Relaxed structures from a DFT study of the asymmetric 105° grain boundary (3 -1 -4)/(-1 -5 4) in C54 TiSi2

They can include metastable forms and reference structures, such as a clean host or a free molecule. Learned potentials proposed many of the starting structures, and made any amorphous part.

A form of the boundary (196 Si and 98 Ti atoms), relaxed in r2SCAN:
294
Lattice="11.8712 0 0.0024 -5.7542 11.2131 -0.013 -1.3472 -5.6312 31.1094" pbc="T T T"
Si 4.076 6.348 0.097
Si 5.604 9.139 0.071
Ti 3.008 2.284 0.339
Ti -4.272 10.716 0.32
Si 4.999 3.848 0.536
Si 6.544 6.665 0.536
Si -3.28 8.135 0.751
Si -1.758 10.927 0.775
Ti 5.968 1.299 0.975
Ti 7.494 4.069 0.96
Si -2.372 5.637 1.131
Si -0.814 8.487 1.149
Si 8.455 1.508 1.335
Si 1.218 9.949 1.35
Ti 0.13 5.89 1.546
Ti -1.42 3.075 1.559
Si 2.141 7.445 1.743
Si 3.7 10.258 1.784
Si -0.397 0.515 2.01
Si 1.089 3.309 2.019
Ti 3.091 4.863 2.217
Ti 4.642 7.663 2.18
Si 6.641 9.213 2.322
Si 2.053 0.847 2.429
Si 5.593 5.093 2.612
Si 4.059 2.304 2.68
Ti -2.714 9.47 2.848
Ti 7.608 6.653 2.858
Si 4.989 -0.114 3.127
Si 6.528 2.602 3.107
Si -1.757 6.927 3.198
Si 8.542 4.082 3.27
Ti 7.507 0.022 3.465
Ti 0.262 8.521 3.477
Si 9.516 1.555 3.586
Si -0.87 4.459 3.575
Si 1.209 5.877 3.842
Si 2.781 8.738 3.765
Ti 0.099 1.839 4.155
Ti 4.736 10.327 4.183
Si 3.674 6.241 4.259
Si -4.608 10.351 4.343
Si 2.057 3.39 4.37
Si 5.796 7.672 4.458
Ti 3.038 0.832 4.821
Ti 4.536 3.604 4.845
Si 6.553 5.169 4.916
Si -3.605 8.049 4.941
Si -1.607 9.505 5.197
Si 5.587 1.039 5.365
Ti -2.81 5.429 5.365
Si -0.73 6.974 5.424
Ti 7.446 2.745 5.507
Si -1.949 2.956 5.485
Si 8.659 0.43 5.66
Si 0.938 9.971 5.707
Ti 0.102 4.425 5.845
Ti 1.792 7.38 5.799
Si 4.017 8.561 5.961
Si 0.725 0.394 6.264
Si 2.45 4.972 6.404
Ti 4.632 6.235 6.604
Ti -5.464 9.07 6.608
Si 7.085 6.652 6.772
Si 3.658 1.744 7.17
Si -0.393 2.219 7.181
Si 10.173 -0.593 7.324
Si 5.015 3.762 7.321
Ti -2.57 7.9 7.334
Si -0.007 8.247 7.316
Ti 4.809 -0.552 7.402
Si -1.321 5.585 7.424
Si 2.379 -0.777 7.625
Si 2.521 9.121 7.676
Ti 7.695 0.427 7.961
Ti -2.501 3.35 7.978
Si 1.639 1.978 8.402
Si 6.928 2.898 8.397
Si -3.446 5.711 8.446
Si 3.042 4.602 8.631
Ti 1.928 6.922 8.634
Ti 0.46 4.281 8.7
Si 5.865 5.706 8.855
Si -4.498 8.506 8.952
Ti 0.272 -0.234 9.094
Ti 4.827 8.177 9.101
Si 6.581 -1.462 9.213
Si -0.516 6.838 9.264
Si 5.748 1.023 9.451
Si -1.591 9.382 9.511
Si 9.651 -0.542 9.715
Si -0.743 2.238 9.672
Ti 3.266 0.683 9.814
Ti 4.866 3.52 9.967
Si 8.725 1.975 10.071
Si -1.638 4.773 10.172
Si 3.845 6.093 10.323
Si 2.343 3.145 10.423
Ti 7.694 4.503 10.477
Ti -2.638 7.326 10.516
Si 2.877 8.613 10.732
Si 1.376 5.817 10.846
Si 2.169 -1.343 10.896
Si 6.723 7.037 10.85
Ti 7.655 -0.073 11.16
Ti 0.378 8.343 11.229
Si -0.283 -1.59 11.302
Si 1.251 1.155 11.382
Si 5.158 -0.333 11.563
Si 6.713 2.419 11.555
Ti -1.248 0.923 11.759
Ti 0.269 3.72 11.772
Si 4.249 2.225 12.07
Si 5.764 5.042 12.065
Si -2.235 3.428 12.183
Si -0.695 6.26 12.203
Ti 3.264 4.755 12.445
Ti 4.787 7.562 12.404
Si -3.16 6.024 12.635
Si -1.644 8.845 12.655
Si 9.568 -1.151 12.793
Si 2.294 7.271 12.823
Ti 3.146 0.145 13.042
Ti -4.14 8.558 13.004
Si 7.103 -1.36 13.295
Si 8.629 1.421 13.28
Si 0.65 -0.142 13.433
Si 2.181 2.667 13.436
Ti 6.131 1.152 13.678
Ti 7.651 3.955 13.672
Si -0.285 2.43 13.895
Si 1.248 5.247 13.914
Si 5.159 3.672 14.078
Si -5.189 6.484 14.054
Ti -1.256 4.958 14.293
Ti 0.271 7.772 14.295
Si -0.365 -2.159 14.526
Si 4.228 6.264 14.544
Si 5.056 -0.92 14.689
Si -2.23 7.489 14.687
Ti 9.008 -2.435 14.923
Ti -1.348 0.356 14.921
Si 2.591 -1.159 15.159
Si 4.125 1.652 15.166
Si 8.03 0.081 15.326
Si -2.316 2.885 15.311
Ti 1.626 1.368 15.553
Ti 3.15 4.181 15.551
Si 7.093 2.664 15.793
Si -3.254 5.468 15.778
Si 0.651 3.897 15.938
Si 2.185 6.708 15.944
Ti 6.124 5.193 16.182
Ti -4.231 7.984 16.181
Si 7.006 -1.94 16.416
Si -0.28 6.469 16.415
Si 0.548 -0.715 16.56
Si 5.141 7.708 16.577
Ti 4.505 -2.223 16.809
Ti 6.032 0.591 16.811
Si 9.966 -0.935 17.05
Si -0.383 1.877 17.026
Si 3.528 0.302 17.19
Si 5.061 3.119 17.209
Ti -2.875 1.594 17.432
Ti -1.355 4.398 17.425
Si 2.595 2.882 17.668
Si 4.126 5.691 17.67
Si -3.852 4.128 17.823
Si -2.327 6.909 17.809
Ti 8.916 -3.009 18.1
Ti 1.63 5.404 18.062
Si 2.482 -1.722 18.281
Si -4.792 6.7 18.31
Si 6.42 -3.295 18.449
Si 7.936 -0.475 18.469
Ti -0.011 -2.013 18.7
Ti 1.512 0.794 18.659
Si 5.471 -0.711 18.901
Si 7.011 2.121 18.921
Si -0.988 0.507 19.039
Si 0.528 3.324 19.034
Ti 4.507 1.83 19.331
Ti 6.024 4.626 19.344
Si -1.937 3.13 19.549
Si -0.381 5.882 19.541
Si 3.525 4.394 19.721
Si 5.059 7.139 19.802
Ti 4.399 -2.794 19.875
Ti -2.879 5.622 19.944
Si 2.607 6.892 20.208
Si -1.947 -1.488 20.254
Si 3.4 -0.268 20.258
Si 1.899 -3.064 20.372
Ti 7.414 -1.777 20.588
Ti -2.918 1.046 20.627
Si 2.433 2.405 20.681
Si 0.931 -0.544 20.781
Si 6.414 0.777 20.932
Si -3.949 3.574 21.033
Ti -0.09 2.029 21.137
Ti 1.511 4.866 21.29
Si 5.519 3.311 21.432
Si -4.875 6.091 21.389
Si 6.367 -3.833 21.592
Si -0.972 4.526 21.653
Si 5.292 -1.289 21.84
Si -1.805 7.011 21.891
Ti -0.051 -2.628 22.003
Ti 4.504 5.783 22.009
Si 9.275 -2.956 22.151
Si -1.089 -0.157 22.249
Ti 4.317 1.268 22.404
Ti 2.848 -1.373 22.47
Si 1.734 0.947 22.473
Si 8.222 -0.162 22.657
Si -2.152 2.651 22.707
Si 3.137 3.571 22.701
Ti 7.277 2.199 23.126
Ti -2.919 5.122 23.143
Si 2.255 -3.572 23.428
Si 2.398 6.326 23.479
Si 6.098 -0.035 23.68
Ti -0.033 6.101 23.702
Si 4.783 -2.698 23.788
Ti 7.346 -2.351 23.77
Si -0.239 1.787 23.783
Si -5.397 6.142 23.779
Si 5.169 3.33 23.923
Si 1.118 3.805 23.934
Si -2.309 -1.102 24.332
Ti 10.24 -3.521 24.496
Ti 0.144 -0.686 24.5
Si 2.326 0.577 24.7
Si 4.051 5.155 24.839
Si 0.759 -3.012 25.143
Ti 2.984 -1.831 25.305
Ti 4.675 1.124 25.259
Si 3.838 -4.421 25.397
Si -3.883 5.119 25.443
Si 6.725 2.593 25.619
Ti -2.67 2.805 25.597
Si 5.506 -1.425 25.68
Ti 7.586 0.12 25.738
Si -0.811 4.51 25.739
Si 6.383 -3.956 25.907
Si 8.381 -2.5 26.163
Si -1.777 0.381 26.188
Ti 0.24 1.945 26.259
Ti 1.738 4.717 26.283
Si -1.02 -2.123 26.645
Si 2.719 2.159 26.734
Si 9.384 -4.802 26.76
Si 1.102 -0.692 26.845
Ti 0.04 -4.778 26.921
Ti 4.677 3.71 26.948
Si 1.995 -3.189 27.339
Si 3.567 -0.328 27.261
Si 5.647 1.09 27.529
Si -4.739 3.994 27.517
Ti 4.514 -2.972 27.627
Ti -2.731 5.527 27.638
Si -3.766 1.467 27.834
Si 6.533 -1.378 27.906
Si -1.752 2.947 27.997
Si -0.213 5.663 27.976
Ti -2.832 -1.104 28.246
Ti 7.49 -3.921 28.256
Si 0.717 3.245 28.424
Si -0.816 0.456 28.492
Si 2.723 4.702 28.675
Si -1.865 -3.664 28.782
Ti 0.134 -2.114 28.924
Ti 1.685 0.686 28.887
Si 3.687 2.24 29.085
Si 5.173 5.034 29.094
Si 1.076 -4.709 29.32
Si 2.635 -1.896 29.36
Ti 6.196 2.474 29.545
Ti 4.646 -0.341 29.558
Si 3.558 -4.399 29.754
Si -3.679 4.041 29.769
Si 5.59 -2.938 29.955
Si 7.148 -0.088 29.973
Ti -2.718 1.48 30.144
Ti -1.192 4.25 30.129
Si 6.534 -5.378 30.328
Si 8.056 -2.586 30.353
Si -1.768 -1.115 30.568
Si -0.223 1.701 30.568
Ti 9.048 -5.167 30.784
Ti 1.769 3.265 30.765
Si -0.828 -3.59 31.033
Si 0.7 -0.799 31.007

A form of the boundary (196 Si and 98 Ti atoms), relaxed in r2SCAN:
294
Lattice="11.8712 0 0.008 -5.7542 11.2131 0.003 -1.5315 -5.9615 31.1093" pbc="T T T"
Si 4.083 6.342 0.116
Si 5.608 9.153 0.112
Ti 3.005 2.274 0.328
Ti -4.27 10.72 0.325
Si 4.999 3.843 0.527
Si 6.551 6.674 0.544
Si -3.282 8.146 0.768
Si -1.755 10.923 0.784
Ti 7.494 4.064 0.947
Ti 5.97 1.295 0.974
Si -2.377 5.626 1.129
Si -0.819 8.487 1.158
Si 8.46 1.499 1.343
Si 1.21 9.954 1.362
Ti -1.424 3.072 1.533
Ti 0.123 5.889 1.53
Si 2.137 7.457 1.744
Si 3.697 10.266 1.805
Si 1.079 3.311 1.949
Si -0.395 0.524 2.021
Ti 3.096 4.874 2.181
Ti 4.642 7.675 2.188
Si 6.638 9.247 2.385
Si 2.067 0.84 2.454
Si 5.593 5.094 2.597
Si 4.073 2.304 2.662
Ti 7.607 6.653 2.858
Ti -2.719 9.474 2.869
Si 6.537 2.592 3.109
Si 4.988 -0.109 3.153
Si 8.547 4.066 3.248
Si -1.761 6.928 3.189
Ti 7.513 0.029 3.486
Ti 0.245 8.528 3.486
Si 9.52 1.588 3.61
Si -0.891 4.437 3.553
Si 1.184 5.896 3.808
Si 2.764 8.738 3.779
Ti 0.144 1.832 4.192
Si 2.095 3.446 4.184
Si 3.66 6.246 4.234
Ti 4.746 10.322 4.228
Si 1.17 -0.846 4.461
Si 5.781 7.65 4.461
Ti 4.548 3.655 4.77
Ti 3.036 0.88 4.891
Si 6.566 5.137 4.885
Si -3.633 8.021 4.951
Si -1.651 9.499 5.209
Ti -2.822 5.401 5.341
Si 5.579 1.064 5.409
Si -0.772 6.939 5.421
Ti 7.498 2.711 5.495
Si -1.845 2.89 5.558
Si 8.666 0.398 5.699
Si 0.893 9.937 5.731
Ti 0.104 4.455 5.794
Ti 1.749 7.335 5.793
Si 3.974 8.505 5.97
Si 2.46 4.923 6.34
Si 0.289 0.319 6.414
Si 1.463 2.461 6.414
Ti 4.615 6.155 6.581
Ti -5.519 8.965 6.637
Si 7.06 6.567 6.77
Si 5.014 3.673 7.261
Ti -2.618 7.793 7.339
Si -0.074 8.18 7.313
Si 10.075 -0.687 7.398
Ti 4.715 -0.614 7.405
Si 3.585 1.681 7.401
Si -1.383 5.402 7.427
Si 2.26 -0.888 7.57
Si 2.428 9.009 7.681
Ti 7.603 0.316 7.956
Ti -2.555 3.178 7.99
Si 6.873 2.789 8.398
Si -3.506 5.57 8.437
Si 1.266 1.681 8.584
Si 2.984 4.501 8.608
Ti 1.834 6.784 8.606
Ti 0.393 4.117 8.698
Si 5.796 5.583 8.838
Si -4.554 8.352 8.962
Ti 4.752 8.058 9.114
Si 6.481 -1.565 9.225
Ti 0.147 -0.458 9.185
Si -0.613 6.722 9.227
Si 5.67 0.901 9.471
Si -1.693 9.264 9.501
Si -0.83 2.085 9.679
Si 9.561 -0.668 9.779
Ti 3.166 0.561 9.817
Ti 4.78 3.378 9.933
Si 8.643 1.831 10.093
Si -1.693 4.635 10.178
Si 3.763 5.961 10.314
Si 2.255 3.026 10.379
Ti 7.635 4.367 10.469
Ti -2.712 7.187 10.517
Si 2.782 8.47 10.724
Si 1.288 5.678 10.829
Si 2.077 -1.482 10.907
Si 6.653 6.899 10.865
Ti 7.561 -0.204 11.179
Ti 0.29 8.209 11.224
Si -0.37 -1.744 11.361
Si 1.168 1.024 11.408
Si 5.067 -0.469 11.567
Si 6.627 2.292 11.555
Ti -1.332 0.784 11.794
Ti 0.187 3.579 11.776
Si 4.157 2.094 12.056
Si 5.686 4.899 12.056
Si -2.318 3.29 12.186
Si -0.774 6.12 12.2
Ti 3.182 4.62 12.436
Ti 4.697 7.41 12.41
Si -3.238 5.885 12.64
Si -1.726 8.706 12.657
Si 9.476 -1.294 12.808
Si 2.205 7.136 12.823
Ti -4.219 8.414 13.017
Ti 3.065 0.011 13.051
Si 7.014 -1.501 13.301
Si 8.54 1.284 13.293
Si 0.569 -0.286 13.449
Si 2.098 2.53 13.433
Ti 6.042 1.015 13.677
Ti 7.567 3.815 13.673
Si -0.368 2.295 13.907
Si 1.165 5.105 13.911
Si 5.072 3.533 14.077
Si -5.276 6.338 14.055
Ti -1.337 4.819 14.298
Ti 0.187 7.631 14.297
Si -0.451 -2.303 14.534
Si 4.14 6.121 14.547
Si 4.971 -1.058 14.696
Si -2.312 7.351 14.693
Ti 8.921 -2.576 14.932
Ti -1.434 0.218 14.928
Si 2.508 -1.296 15.167
Si 4.039 1.513 15.17
Si 7.943 -0.057 15.335
Si -2.399 2.748 15.318
Ti 1.541 1.231 15.559
Ti 3.065 4.039 15.555
Si 7.006 2.523 15.796
Si -3.337 5.327 15.779
Si 0.567 3.757 15.944
Si 2.098 6.567 15.947
Ti 6.04 5.052 16.186
Ti -4.315 7.846 16.182
Si 6.918 -2.081 16.421
Si -0.365 6.329 16.418
Si 0.466 -0.85 16.567
Si 5.057 7.574 16.58
Ti 4.419 -2.361 16.817
Ti 5.943 0.451 16.816
Si -0.465 1.738 17.037
Si 9.883 -1.068 17.059
Si 3.442 0.165 17.203
Si 4.975 2.975 17.207
Ti -2.961 1.455 17.441
Ti -1.436 4.255 17.437
Si 2.508 2.741 17.681
Si 4.037 5.557 17.665
Si -3.933 3.986 17.821
Si -2.408 6.771 17.813
Ti 8.826 -3.143 18.097
Ti 1.541 5.26 18.063
Si 2.401 -1.866 18.291
Si -4.87 6.565 18.306
Si 6.332 -3.436 18.457
Si 7.844 -0.614 18.474
Ti -0.09 -2.139 18.704
Ti 1.425 0.651 18.677
Si 5.381 -0.85 18.914
Si 6.924 1.981 18.928
Si -1.08 0.372 19.058
Si 0.45 3.177 19.058
Ti 4.419 1.691 19.338
Ti 5.938 4.487 19.32
Si -0.46 5.739 19.547
Si -2.021 2.979 19.559
Si 3.439 4.247 19.706
Si 4.977 7.015 19.753
Ti 4.317 -2.939 19.89
Ti -2.954 5.475 19.935
Si -2.047 -1.629 20.249
Si 2.53 6.753 20.207
Si 3.318 -0.408 20.285
Si 1.825 -3.199 20.39
Ti 7.318 -1.917 20.597
Ti -3.028 0.903 20.645
Si 2.351 2.244 20.735
Si 0.844 -0.69 20.8
Si 6.3 0.636 20.936
Si -4.036 3.439 21.021
Ti -0.173 1.893 21.181
Ti 1.44 4.71 21.297
Si -4.954 5.938 21.335
Si 5.437 3.186 21.435
Si 6.3 -3.993 21.613
Si -1.064 4.37 21.643
Si 5.22 -1.451 21.887
Ti 4.46 5.729 21.929
Si -1.875 6.835 21.889
Ti -0.146 -2.788 22
Si 9.16 -3.081 22.152
Si -1.189 -0.313 22.276
Ti 4.214 1.153 22.416
Ti 2.773 -1.514 22.508
Si 1.623 0.769 22.506
Si 3.341 3.59 22.53
Si 8.113 -0.299 22.677
Si -2.266 2.482 22.716
Ti 7.162 2.092 23.124
Ti -2.997 4.954 23.158
Si 2.178 -3.738 23.433
Si 2.346 6.158 23.544
Si 5.989 -0.131 23.687
Si 1.021 3.59 23.713
Ti -0.109 5.885 23.709
Si -5.469 5.958 23.716
Si 4.68 -2.91 23.801
Ti 7.224 -2.522 23.775
Si -0.408 1.598 23.853
Si -2.454 -1.297 24.344
Ti 10.126 -3.694 24.477
Ti -0.009 -0.884 24.533
Si 3.144 2.809 24.7
Si 4.318 4.951 24.7
Si 2.147 0.348 24.774
Si 0.633 -3.235 25.144
Ti 2.858 -2.064 25.321
Ti 4.503 0.815 25.32
Si 3.713 -4.666 25.383
Si -4.06 4.873 25.415
Si 6.451 2.38 25.556
Ti -2.892 2.559 25.619
Si 5.378 -1.668 25.693
Si -0.972 4.207 25.705
Ti 7.429 -0.131 25.773
Si 6.257 -4.229 25.905
Si 8.24 -2.75 26.163
Si -1.959 0.133 26.229
Ti 1.571 4.39 26.223
Ti 0.058 1.616 26.344
Si 9.191 -5.096 26.65
Si -1.174 -2.379 26.653
Ti -0.14 -5.052 26.886
Si 0.947 -0.975 26.88
Si 2.512 1.825 26.93
Ti 4.462 3.438 26.922
Si 1.843 -3.468 27.335
Si 3.422 -0.626 27.306
Si -4.913 3.683 27.504
Ti 4.361 -3.257 27.628
Si 5.498 0.834 27.561
Ti -2.906 5.242 27.628
Si 6.367 -1.658 27.925
Si -3.941 1.204 27.866
Si -1.93 2.679 28.005
Si -0.382 5.38 27.961
Ti 7.326 -4.203 28.245
Ti -3 -1.383 28.256
Si -0.986 0.176 28.517
Si 0.533 2.966 28.452
Si -2.032 -3.977 28.729
Si 2.539 4.43 28.66
Ti -0.036 -2.404 28.926
Ti 1.511 0.397 28.933
Si 5.002 4.747 29.093
Si 3.527 1.959 29.165
Si 0.909 -4.995 29.309
Si 2.469 -2.186 29.37
Ti 4.483 -0.618 29.584
Ti 6.03 2.198 29.581
Si 3.396 -4.684 29.752
Si -3.854 3.771 29.771
Si 5.425 -3.216 29.956
Si 6.983 -0.356 29.985
Ti -1.363 3.976 30.14
Ti -2.888 1.206 30.167
Si 6.362 -5.652 30.33
Si 7.888 -2.875 30.346
Si -1.945 -1.404 30.57
Si -0.393 1.428 30.586
Ti 8.877 -5.45 30.789
Ti 1.602 2.996 30.786
Si -1.002 -3.883 31.002
Si 0.523 -1.072 30.998

A form of the boundary (196 Si and 98 Ti atoms), relaxed in r2SCAN:
294
Lattice="11.8712 0 -0.0006 -5.7542 11.2131 -0.0079 -1.5108 -5.6572 31.0943" pbc="T T T"
Si 4.079 6.34 0.109
Si 5.605 9.159 0.099
Ti 3.007 2.278 0.328
Ti -4.27 10.719 0.316
Si 5 3.849 0.529
Si 6.547 6.667 0.535
Si -3.283 8.133 0.748
Si -1.754 10.922 0.777
Ti 5.969 1.299 0.976
Ti 7.498 4.067 0.962
Si -2.374 5.633 1.132
Si -0.816 8.482 1.148
Si 8.461 1.504 1.341
Si 1.211 9.95 1.353
Ti -1.419 3.077 1.558
Ti 0.127 5.88 1.552
Si 2.132 7.459 1.747
Si 3.7 10.267 1.804
Si 1.081 3.311 1.94
Si -0.386 0.523 2.021
Ti 3.094 4.882 2.197
Ti 4.638 7.669 2.182
Si 6.641 9.225 2.341
Si 2.075 0.84 2.436
Si 5.593 5.091 2.607
Si 4.075 2.299 2.663
Ti -2.711 9.464 2.845
Ti 7.604 6.655 2.853
Si 4.986 -0.11 3.141
Si 6.532 2.602 3.112
Si -1.764 6.919 3.196
Si 8.547 4.072 3.271
Ti 7.507 0.027 3.462
Ti 0.242 8.532 3.484
Si 9.525 1.571 3.605
Si -0.869 4.436 3.596
Si 1.188 5.905 3.835
Si 2.767 8.754 3.774
Ti 0.148 1.848 4.187
Si 2.089 3.444 4.156
Ti 4.761 10.337 4.223
Si 3.658 6.258 4.253
Si -4.557 10.335 4.367
Si 5.775 7.668 4.452
Ti 4.537 3.642 4.79
Ti 3.035 0.872 4.858
Si 6.559 5.157 4.904
Si -3.626 8.026 4.942
Si -1.648 9.515 5.205
Si 5.566 1.091 5.435
Ti -2.817 5.4 5.367
Si -0.772 6.968 5.425
Ti 7.471 2.741 5.51
Si -1.909 2.883 5.564
Si 8.622 0.406 5.665
Si 0.886 9.973 5.705
Ti 1.742 7.376 5.8
Ti 0.082 4.398 5.889
Si 3.971 8.542 5.961
Si 0.493 0.28 6.271
Si 1.778 2.589 6.413
Si 2.441 5.021 6.405
Ti 4.613 6.219 6.591
Ti -5.517 9.011 6.61
Si 7.064 6.616 6.762
Si 5.132 3.767 7.214
Si 10.107 -0.64 7.344
Ti -2.633 7.912 7.342
Si -0.07 8.249 7.316
Ti 4.725 -0.554 7.392
Si 3.744 1.808 7.436
Si -0.409 2.127 7.422
Si -1.364 5.591 7.439
Si 2.275 -0.731 7.637
Si 2.446 9.107 7.662
Ti 7.623 0.411 7.948
Ti -2.54 3.365 7.997
Si 6.91 2.872 8.404
Si -3.494 5.708 8.459
Si 2.957 4.608 8.64
Ti 1.846 6.917 8.637
Ti 0.368 4.312 8.767
Si 5.802 5.676 8.848
Si -4.573 8.506 8.959
Ti 0.174 -0.222 9.097
Ti 4.753 8.158 9.102
Si 6.509 -1.484 9.21
Si -0.599 6.84 9.275
Si 5.689 0.982 9.459
Si -1.676 9.393 9.516
Si 9.58 -0.568 9.731
Ti 3.189 0.683 9.829
Si -0.788 2.258 9.763
Ti 4.759 3.444 9.886
Si 8.68 1.961 10.077
Si -1.722 4.775 10.195
Si 3.765 6.077 10.312
Si 2.22 3.119 10.356
Ti 7.624 4.492 10.479
Ti -2.72 7.329 10.523
Si 2.798 8.595 10.729
Si 6.645 7.022 10.846
Si 2.089 -1.341 10.901
Si 1.293 5.831 10.863
Ti 7.578 -0.082 11.159
Ti 0.298 8.34 11.234
Si -0.365 -1.595 11.304
Si 1.163 1.153 11.316
Si 6.629 2.413 11.541
Si 5.081 -0.346 11.564
Ti -1.331 0.906 11.776
Ti 0.191 3.727 11.775
Si 4.151 2.22 12.042
Si 5.67 5.018 12.039
Si -2.316 3.423 12.192
Si -0.78 6.268 12.215
Ti 3.17 4.736 12.421
Ti 4.703 7.549 12.395
Si -3.246 6.012 12.632
Si -1.727 8.838 12.651
Si 9.485 -1.165 12.797
Si 2.214 7.263 12.828
Ti 3.063 0.138 13.028
Ti -4.226 8.547 12.996
Si 7.024 -1.368 13.296
Si 8.541 1.414 13.281
Si 0.566 -0.145 13.414
Si 2.093 2.655 13.415
Ti 6.042 1.146 13.665
Ti 7.561 3.944 13.662
Si -0.369 2.43 13.895
Si 1.168 5.241 13.913
Si -5.281 6.472 14.044
Si 5.064 3.662 14.06
Ti -1.34 4.953 14.294
Ti 0.189 7.764 14.294
Si -0.447 -2.162 14.521
Si 4.137 6.252 14.532
Si 4.973 -0.925 14.683
Si -2.313 7.482 14.683
Ti 8.925 -2.441 14.926
Ti -1.43 0.352 14.915
Si 2.504 -1.167 15.146
Si 4.036 1.649 15.155
Si 7.948 0.072 15.323
Si -2.402 2.88 15.309
Ti 1.537 1.359 15.537
Ti 3.067 4.174 15.553
Si 7.006 2.653 15.781
Si -3.344 5.461 15.767
Si 0.568 3.884 15.935
Si 2.101 6.7 15.944
Ti 6.035 5.181 16.175
Ti -4.321 7.975 16.164
Si 6.918 -1.949 16.407
Si -0.368 6.458 16.407
Si 0.467 -0.719 16.558
Si 5.052 7.695 16.569
Ti 4.416 -2.231 16.796
Ti 5.945 0.58 16.796
Si 9.885 -0.939 17.046
Si -0.46 1.871 17.03
Si 3.437 0.292 17.177
Si 4.973 3.103 17.195
Ti -2.957 1.589 17.429
Ti -1.437 4.387 17.425
Si 2.511 2.878 17.675
Si 4.039 5.678 17.676
Si -3.936 4.119 17.809
Si -2.419 6.901 17.794
Ti 8.831 -3.014 18.094
Ti 1.541 5.395 18.062
Si 2.39 -1.73 18.262
Si -4.881 6.698 18.293
Si 6.332 -3.305 18.439
Si 7.851 -0.479 18.458
Ti -0.098 -2.016 18.695
Ti 1.434 0.797 18.669
Si 5.385 -0.735 18.875
Si 6.921 2.11 18.898
Si 0.453 3.313 19.048
Si -1.065 0.515 19.051
Ti 4.414 1.806 19.315
Ti 5.935 4.627 19.314
Si -2.024 3.12 19.549
Si -0.477 5.879 19.526
Si 3.442 4.38 19.774
Si 4.97 7.128 19.786
Ti 4.307 -2.807 19.856
Ti -2.973 5.615 19.931
Si -2.04 -1.489 20.244
Si 3.312 -0.298 20.227
Si 2.516 6.874 20.189
Si 1.807 -3.062 20.361
Ti 7.324 -1.796 20.567
Ti -3.02 1.041 20.611
Si 2.384 2.414 20.734
Si 0.839 -0.544 20.778
Si 6.326 0.758 20.895
Si -4.075 3.572 21.013
Ti -0.154 2.089 21.204
Si 5.393 3.275 21.327
Ti 1.415 4.85 21.261
Si -4.976 6.101 21.359
Si 6.281 -3.86 21.574
Si -1.084 4.551 21.631
Si 5.204 -1.307 21.815
Si -1.904 7.017 21.88
Ti -0.149 -2.625 21.988
Ti 4.431 5.755 21.993
Si 9.177 -2.973 22.131
Si -1.198 -0.143 22.242
Ti 4.237 1.221 22.323
Si 1.647 0.925 22.45
Ti 2.759 -1.384 22.453
Si 8.099 -0.175 22.631
Si -2.306 2.661 22.686
Ti 7.144 2.168 23.093
Ti -3.018 5.122 23.142
Si 2.159 -3.574 23.428
Si 2.33 6.264 23.453
Ti 7.238 -2.379 23.748
Si 5.968 -0.058 23.651
Si 5.013 3.406 23.668
Si 0.86 3.725 23.654
Ti -0.121 6.087 23.698
Si -5.502 6.173 23.746
Si 4.675 -2.716 23.774
Si -0.527 1.766 23.876
Si -2.459 -1.083 24.328
Ti 10.122 -3.478 24.48
Ti -0.008 -0.686 24.499
Si 2.164 0.512 24.685
Si 2.826 2.944 24.677
Si 4.111 5.253 24.819
Si 0.634 -3.009 25.129
Ti 4.522 1.136 25.201
Ti 2.863 -1.843 25.29
Si 3.719 -4.44 25.385
Si -4.018 5.127 25.425
Si 6.514 2.65 25.526
Ti -2.866 2.792 25.58
Si 5.377 -1.435 25.665
Ti 7.421 0.133 25.723
Si -0.962 4.442 25.655
Si 6.253 -3.982 25.885
Si 8.231 -2.493 26.148
Si -1.955 0.376 26.186
Ti 1.569 4.661 26.232
Ti 0.067 1.891 26.3
Si -1.171 -2.135 26.638
Si 9.162 -4.802 26.723
Si 0.947 -0.725 26.837
Ti -0.156 -4.804 26.867
Si 2.516 2.089 26.934
Ti 4.457 3.685 26.903
Si 1.838 -3.221 27.316
Si 3.417 -0.372 27.255
Si 5.473 1.097 27.494
Si -4.92 3.962 27.485
Ti 4.363 -2.999 27.606
Ti -2.902 5.506 27.628
Si -3.943 1.461 27.819
Si 6.369 -1.386 27.894
Si -0.381 5.643 27.949
Si -1.928 2.931 27.978
Ti 7.316 -3.931 28.245
Ti -2.999 -1.122 28.237
Si 0.529 3.234 28.427
Si -0.988 0.442 28.483
Si -2.037 -3.692 28.749
Si 2.53 4.693 28.654
Ti -0.034 -2.136 28.908
Ti 1.511 0.651 28.893
Si 3.523 2.222 29.15
Si 4.991 5.01 29.069
Si 0.905 -4.734 29.286
Si 2.473 -1.926 29.343
Ti 4.478 -0.347 29.538
Ti 6.024 2.456 29.532
Si 3.394 -4.417 29.737
Si -3.857 4.03 29.749
Si 5.421 -2.949 29.942
Si 6.978 -0.1 29.958
Ti -2.893 1.466 30.128
Ti -1.365 4.234 30.114
Si 6.358 -5.389 30.313
Si 7.887 -2.6 30.342
Si -1.942 -1.134 30.555
Si -0.396 1.684 30.561
Ti 8.875 -5.186 30.774
Ti 1.597 3.255 30.762
Si -1.001 -3.626 30.991
Si 0.526 -0.807 30.981
